Relaxed point defects in CoGa2 (P4/mmm)

Each is one defect in a periodic cell, named by the atoms that it adds and removes. Nearby atoms may have rearranged, and its site needn't be the most stable one. Unless it was free, the lattice is the bulk crystal's, which may come from another functional.

Ag in place of one Co atom (AgCo15Ga32, net moment 0.2 μB), relaxed in r2SCAN:
48
Lattice="0 8.1705 -5.2513 8.1705 0 -5.2513 0 -8.1705 -5.2513" pbc="T T T"
Ga 6.044 0 -14.375
Ga 6.129 0 -11.804
Co 4.098 0 -10.503
Ga 4.086 -6.122 -9.191
Ga 2.049 -4.085 -9.191
Ga 6.122 -4.086 -9.191
Ga 4.085 -2.049 -9.191
Ga 6.129 0 -9.201
Ga 4.085 2.049 -9.191
Ga 2.049 4.085 -9.191
Ga 6.122 4.086 -9.191
Ga 4.086 6.122 -9.191
Ga 0 -2.127 -9.124
Ga 2.127 0 -9.124
Ga 0 2.127 -9.124
Co 4.085 -4.085 -7.877
Co 0 0 -7.887
Co 4.085 0 -7.877
Co 4.085 4.085 -7.877
Ga 4.085 -6.122 -6.563
Ga 2.049 -4.086 -6.563
Ga 6.122 -4.085 -6.563
Ga 0 -2.042 -6.553
Ga 4.086 -2.049 -6.563
Ga 2.042 0 -6.553
Ga 6.044 0 -6.63
Ga 0 2.042 -6.553
Ga 4.086 2.049 -6.563
Ga 2.049 4.086 -6.563
Ga 6.122 4.085 -6.563
Ga 4.085 6.122 -6.563
Co 0 -4.073 -5.251
Co 4.085 -4.085 -5.251
Co 0 0 -5.251
Co 4.073 0 -5.251
Co 0 4.073 -5.251
Co 4.085 4.085 -5.251
Ga 0 -2.042 -3.95
Ga 2.042 0 -3.95
Ga 0 2.042 -3.95
Co 0 -4.085 -2.626
Co 0 0 -2.616
Co 4.085 0 -2.626
Co 0 4.085 -2.626
Ga 0 -2.127 -1.379
Ga 2.127 0 -1.379
Ga 0 2.127 -1.379
Ag 0 0 0

Ag in place of one Ga atom (AgCo16Ga31, net moment 0.5 μB), relaxed in r2SCAN:
48
Lattice="0 8.1705 -5.2513 8.1705 0 -5.2513 0 -8.1705 -5.2513" pbc="T T T"
Ga 6.13 -4.075 -11.816
Ga 6.13 -0.01 -11.815
Co 4.089 -4.085 -10.498
Co 4.082 0 -10.498
Co 4.082 4.085 -10.498
Ga 6.168 -8.13 -9.19
Ga 4.093 -6.128 -9.19
Ga 6.168 -4.126 -9.19
Ga 4.085 -2.043 -9.19
Ga 2.003 0.041 -9.19
Ga 6.128 0.022 -9.19
Ga 4.078 2.043 -9.19
Ga 6.128 4.063 -9.19
Co 4.089 -4.085 -7.881
Co 4.082 0 -7.881
Co 4.082 4.085 -7.881
Co 0 -0.122 -7.837
Ga 4.085 -6.128 -6.564
Ga 2.041 -4.075 -6.565
Ga 6.13 -4.075 -6.563
Ga 0 -2.043 -6.564
Ga 4.085 -2.043 -6.564
Ga 2.041 -0.01 -6.563
Ga 6.13 -0.01 -6.565
Ga 0 2.043 -6.606
Ga 4.085 2.043 -6.564
Ga 2.041 4.096 -6.563
Ga 4.085 6.128 -6.564
Ga 2.041 8.16 -6.565
Ga 0 -6.128 -6.523
Co 0 -3.964 -5.291
Co 0 8.049 -5.291
Co 0 0.034 -5.242
Co 4.089 0 -5.247
Co 0 4.052 -5.242
Ag 0 -6.128 -3.938
Ga 2.003 -4.126 -3.938
Ga 0 -2 -3.938
Ga 4.085 -2.043 -3.938
Ga 2.042 0.022 -3.938
Ga 0 2.043 -3.938
Ga 2.042 4.063 -3.938
Ga 0 6.085 -3.938
Co 0 -3.964 -2.586
Co 0 0.034 -2.635
Co 4.089 0 -2.63
Co 0 4.052 -2.635
Ga 0 -2.043 -1.313
